Relaxed crystal structures

Ca5Nb4O15 (P-3c1), relaxed in r2SCAN:
{"group": "P-3c1", "cell": {"a": 5.487, "c": 23.189}, "sites": [["Ca", "2b", 0, 0, 0], ["Ca", "4d", "1/3", "2/3", 0.115], ["Ca", "4d", "1/3", "2/3", 0.2693], ["Nb", "4c", 0, 0, 0.158], ["Nb", "4d", "1/3", "2/3", 0.447], ["O", "6e", 0.5, 0, 0], ["O", "12g", 0.0744, 0.3385, 0.1931], ["O", "12g", 0.0963, 0.3231, 0.9041]]}

Mg5Ta4O15 (P-3c1), relaxed in r2SCAN:
{"group": "P-3c1", "cell": {"a": 5.126, "c": 23.414}, "sites": [["Mg", "2b", 0, 0, 0], ["Mg", "4d", "1/3", "2/3", 0.1344], ["Mg", "4d", "1/3", "2/3", 0.2613], ["Ta", "4c", 0, 0, 0.1585], ["Ta", "4d", "1/3", "2/3", 0.4448], ["O", "6e", 0.5, 0, 0], ["O", "12g", 0.0334, 0.3469, 0.1954], ["O", "12g", 0.0296, 0.3189, 0.9006]]}

Sr5Ta4O15 (P-3c1), relaxed in r2SCAN:
{"group": "P-3c1", "cell": {"a": 5.654, "c": 23.163}, "sites": [["Sr", "2b", 0, 0, 0], ["Sr", "4d", "1/3", "2/3", 0.1105], ["Sr", "4d", "1/3", "2/3", 0.279], ["Ta", "4c", 0, 0, 0.1583], ["Ta", "4d", "1/3", "2/3", 0.4477], ["O", "6e", 0.5, 0, 0], ["O", "12g", 0.131, 0.3361, 0.1945], ["O", "12g", 0.147, 0.3296, 0.9041]]}

Mg5Nb4O15 (P-3c1), relaxed in r2SCAN:
{"group": "P-3c1", "cell": {"a": 5.125, "c": 23.42}, "sites": [["Mg", "2b", 0, 0, 0], ["Mg", "4d", "1/3", "2/3", 0.1334], ["Mg", "4d", "1/3", "2/3", 0.2613], ["Nb", "4c", 0, 0, 0.1592], ["Nb", "4d", "1/3", "2/3", 0.4446], ["O", "6e", 0.5, 0, 0], ["O", "12g", 0.0333, 0.3472, 0.1956], ["O", "12g", 0.0286, 0.3193, 0.9005]]}

Ca5Ta4O15 (P-3c1), relaxed in r2SCAN:
{"group": "P-3c1", "cell": {"a": 5.506, "c": 22.699}, "sites": [["Ca", "2a", 0, 0, 0.25], ["Ca", "4d", "1/3", "2/3", 0.0194], ["Ca", "4d", "1/3", "2/3", 0.3671], ["Ta", "4c", 0, 0, 0.0927], ["Ta", "4d", "1/3", "2/3", 0.198], ["O", "6f", 0.4251, 0, 0.25], ["O", "12g", 0.0658, 0.3338, 0.444], ["O", "12g", 0.0823, 0.3249, 0.6549]]}

Ca5Nb4O15 (P-3c1), relaxed in r2SCAN:
{"group": "P-3c1", "cell": {"a": 5.515, "c": 22.607}, "sites": [["Ca", "2a", 0, 0, 0.25], ["Ca", "4d", "1/3", "2/3", 0.0204], ["Ca", "4d", "1/3", "2/3", 0.3651], ["Nb", "4c", 0, 0, 0.0914], ["Nb", "4d", "1/3", "2/3", 0.1975], ["O", "6f", 0.4238, 0, 0.25], ["O", "12g", 0.0671, 0.3343, 0.4445], ["O", "12g", 0.082, 0.3261, 0.6545]]}
